Relaxed crystal structures

Ca2MnReO6 (P21/c), relaxed in r2SCAN+U:
{"group": "P2_1/n", "cell": {"a": 5.428, "b": 5.632, "c": 7.779, "beta": 89.22}, "sites": [["Ca", "4e", 0.9874, 0.0595, 0.2444], ["Mn", "2c", 0, 0.5, 0], ["Re", "2b", 0.5, 0, 0], ["O", "4e", 0.6727, 0.2792, 0.0533], ["O", "4e", 0.2077, 0.1873, 0.9518], ["O", "4e", 0.0984, 0.4651, 0.2602]]}

La2MnTcO6 (P21/c), relaxed in r2SCAN+U:
{"group": "P2_1/n", "cell": {"a": 5.618, "b": 5.788, "c": 8.007, "beta": 90.01}, "sites": [["La", "4e", 0.9881, 0.0507, 0.2492], ["Mn", "2c", 0, 0.5, 0], ["Tc", "2b", 0.5, 0, 0], ["O", "4e", 0.6924, 0.2876, 0.0519], ["O", "4e", 0.2101, 0.1955, 0.9519], ["O", "4e", 0.0947, 0.4691, 0.2577]]}

Lu2MnTcO6 (P21/c), relaxed in r2SCAN+U:
{"group": "P2_1/n", "cell": {"a": 5.272, "b": 5.641, "c": 7.809, "beta": 89.26}, "sites": [["Lu", "4e", 0.9739, 0.0703, 0.2452], ["Mn", "2c", 0, 0.5, 0], ["Tc", "2b", 0.5, 0, 0], ["O", "4e", 0.6786, 0.2984, 0.0781], ["O", "4e", 0.1919, 0.1859, 0.9361], ["O", "4e", 0.1403, 0.4357, 0.2611]]}

Mn2ScOsO6 (R3), relaxed in r2SCAN+U:
{"group": "R3", "cell": {"a": 5.257, "c": 14.245}, "sites": [["Mn", "3a", 0, 0, 0.36], ["Mn", "3a", 0, 0, 0.6382], ["Os", "3a", 0, 0, 0.1514], ["Sc", "3a", 0, 0, 0.8485], ["O", "9b", 0.2927, -0.003, 0.2405], ["O", "9b", 0.6727, 0.9691, 0.7486]]}

CoMnTc2O6 (R3), relaxed in r2SCAN+U:
{"group": "R3", "cell": {"a": 5.218, "c": 14.041}, "sites": [["Mn", "3a", 0, 0, 0.3635], ["Co", "3a", 0, 0, 0.6418], ["Tc", "3a", 0, 0, 0.1586], ["Tc", "3a", 0, 0, 0.8465], ["O", "9b", 0.3136, 0.0093, 0.248], ["O", "9b", 0.6871, 0.9816, 0.7557]]}

Ca2MnRuO6 (P21/c), relaxed in r2SCAN+U:
{"group": "P2_1/n", "cell": {"a": 5.359, "b": 5.511, "c": 7.524, "beta": 90.28}, "sites": [["Ca", "4e", 0.9877, 0.0531, 0.25], ["Mn", "2c", 0, 0.5, 0], ["Ru", "2b", 0.5, 0, 0], ["O", "4e", 0.7009, 0.2912, 0.0464], ["O", "4e", 0.2074, 0.2038, 0.9533], ["O", "4e", 0.0884, 0.4749, 0.2469]]}
